Relaxed surfaces of K2Sn2S5 (C2/c)

Miller indices refer to the conventional cell with roughly a = 11.1 Å, b = 7.8 Å, c = 11.5 Å, beta = 108.4°. A slab's termination, or an adsorbate's site, needn't be the most stable one. Unless it was free, the lattice is the bulk crystal's, which may come from another functional.

A (110) slab (8 K, 20 S and 8 Sn atoms), relaxed in r2SCAN+rVV10:
36
Lattice="6.7275 0 0 2.9798 11.2487 0 0 0 27.2634" pbc="T T F"
K 7.165 2.87 7.777
S 3.43 11.111 8.32
S 3.845 1.975 8.596
S 2.338 5.138 8.866
Sn 8.082 11.233 9.345
S 6.89 9.118 9.489
K 3.51 8.22 9.556
S 5.596 5.92 9.68
Sn 4.246 3.918 10.114
Sn 7.681 5.066 10.849
K 1.786 0.8 11.176
S 6.346 3.051 11.274
S 5.314 0.027 11.778
S 2.869 3.769 12.095
Sn 7.116 9.138 12.068
S 8.123 6.909 12.476
S 4.783 9.268 12.607
K 4.811 5.961 13.128
K 4.652 1.788 14.135
S 7.659 9.73 14.656
S 1.34 0.84 14.788
S 6.594 3.98 15.168
Sn 5.327 9.859 15.195
S 4.149 7.722 15.486
S 3.116 4.698 15.99
K 7.677 6.949 16.087
Sn 1.782 2.683 16.414
Sn 5.217 3.831 17.149
S 3.867 1.829 17.584
K 8.933 10.778 17.707
S 5.553 9.88 17.774
Sn 4.361 7.765 17.918
S 7.124 2.611 18.398
S 5.618 5.774 18.668
S 2.285 7.887 18.943
K 2.298 4.879 19.487

A (11-1) slab (8 K, 20 S and 8 Sn atoms), relaxed in r2SCAN+rVV10:
36
Lattice="6.7275 0 0 0.6558 11.8384 0 0 0 26.9593" pbc="T T F"
S 0.613 0.439 7.52
K 3.26 9.958 8.072
K 0.964 3.573 8.533
S 2.209 6.728 8.739
S 5.47 7.989 9.113
Sn 6.466 0.067 9.615
S 4.107 0.364 9.925
S 3.775 3.91 10.059
Sn 4.156 6.359 10.42
Sn 0.839 7.661 10.505
S 1.333 10.072 10.983
S 0.364 1.894 11.201
Sn 4.705 2.268 11.647
S 6.222 6.186 11.887
K 4.685 9.738 12.095
S 2.783 7.23 12.21
K 1.668 4.338 13.07
S 3.686 0.758 13.289
S 5.121 3.759 13.67
K 0.412 0.179 13.889
S 6.68 9.125 14.75
K 4.778 6.617 14.864
S 3.241 10.169 15.072
Sn 4.102 2.249 15.312
S 1.716 2.623 15.759
S 1.402 6.283 15.976
Sn 1.896 8.695 16.455
Sn 5.307 9.997 16.539
S 5.032 0.607 16.901
S 4.7 4.153 17.035
Sn 2.341 4.45 17.345
S 3.992 8.367 17.846
S 7.254 9.628 18.22
K 1.115 0.944 18.427
K 6.203 6.398 18.887
S 1.467 4.078 19.439

A (010) slab (12 K, 30 S and 12 Sn atoms), relaxed in r2SCAN+rVV10:
54
Lattice="11.0358 0 0 3.633 11.055 0 0 0 26.3767" pbc="T T F"
S 10.663 5.953 7.879
S 5.822 10.629 7.879
S 6.111 0.567 8.041
S 6.741 4.96 8.041
K 5.028 7.53 8.697
K 11.457 9.053 8.697
S 0.908 2.764 8.765
Sn 8.545 6.05 8.972
Sn 7.94 10.533 8.972
K 8.338 2.205 9.656
K 4.514 3.322 9.656
Sn 1.248 0.686 10.042
Sn 11.604 4.842 10.042
S 8.243 8.291 10.02
S 13.099 6.788 10.165
S 3.386 9.795 10.165
S 3.503 0.568 11.04
S 9.349 4.959 11.04
S 5.31 5.856 11.599
S 11.175 10.726 11.599
S 11.293 1.289 12.316
S 1.559 4.239 12.316
Sn 3.071 6.145 12.44
Sn 13.414 10.437 12.44
K 10.463 7.613 12.48
K 6.022 8.969 12.48
S 6.426 2.764 12.712
S 2.725 8.291 13.665
Sn 6.772 0.618 13.937
K 3.128 2.086 13.897
K 9.724 3.442 13.897
Sn 6.08 4.91 13.937
S 7.592 6.816 14.06
S 8.893 9.766 14.06
S 9.011 0.329 14.778
S 3.841 5.199 14.778
S 10.838 6.096 15.337
S 5.648 10.487 15.337
S 5.765 1.26 16.212
S 7.088 4.267 16.212
Sn 8.582 6.213 16.335
Sn 7.903 10.369 16.335
S 0.908 2.764 16.356
K 4.637 7.733 16.72
K 11.848 8.85 16.72
Sn 1.21 0.522 17.405
Sn 11.642 5.005 17.405
S 8.243 8.291 17.612
K 8.729 2.002 17.68
K 4.123 3.525 17.68
S 2.41 6.095 18.336
S 14.076 10.488 18.336
S 3.329 0.426 18.498
S 9.523 5.102 18.498

A (021) slab (12 K, 30 S and 12 Sn atoms), relaxed in r2SCAN+rVV10:
54
Lattice="11.0358 0 0 -1.8849 11.7058 0 0 0 25.7227" pbc="T T F"
S 1.214 1.853 7.819
S 4.495 11.202 7.845
S 5.155 2.874 7.907
S 3.64 7.202 7.948
K 1.17 10.447 8.462
Sn 4.989 9.019 8.861
Sn 3.028 2.683 8.994
S 7.252 8.578 9.107
K 8.035 11.612 9.055
K -0.451 4.18 9.218
S 0.184 7.501 9.438
Sn 6.09 1.192 9.621
K 6.122 5.609 9.622
Sn 2.417 6.965 10.183
S 7.654 2.945 10.325
S 3.836 0.993 10.613
S 2.672 4.516 10.645
S 3.811 8.819 10.978
S -0.184 1.671 11.517
S 9.004 5.684 11.475
S -0.906 10.09 11.494
S 5.157 11.61 11.624
Sn -0.633 7.641 11.927
K 6.8 9.027 12.341
Sn 8.598 1.633 12.35
S 1.578 7.12 12.71
K 5.079 2.921 12.758
S 5.688 6.169 13.013
K 2.187 10.368 12.964
K 0.466 4.261 13.382
Sn -1.332 11.655 13.373
Sn 7.899 5.648 13.795
S 2.109 1.678 14.099
S 8.172 3.198 14.228
S 9.298 7.605 14.247
S 7.45 11.617 14.205
S 3.455 4.469 14.744
S 5.315 0.59 15.109
S 4.594 8.773 15.078
S -0.388 10.344 15.397
Sn 4.849 6.324 15.54
Sn 3.061 0.391 16.102
K 1.143 7.679 16.101
S 7.082 5.788 16.284
K 7.717 9.109 16.504
S 0.014 4.71 16.616
K 10.267 1.677 16.668
Sn 4.238 10.605 16.729
Sn 2.277 4.269 16.862
K 6.096 2.842 17.26
S 3.626 6.087 17.775
S 2.111 10.415 17.815
S 2.771 2.086 17.877
S 6.052 11.436 17.904
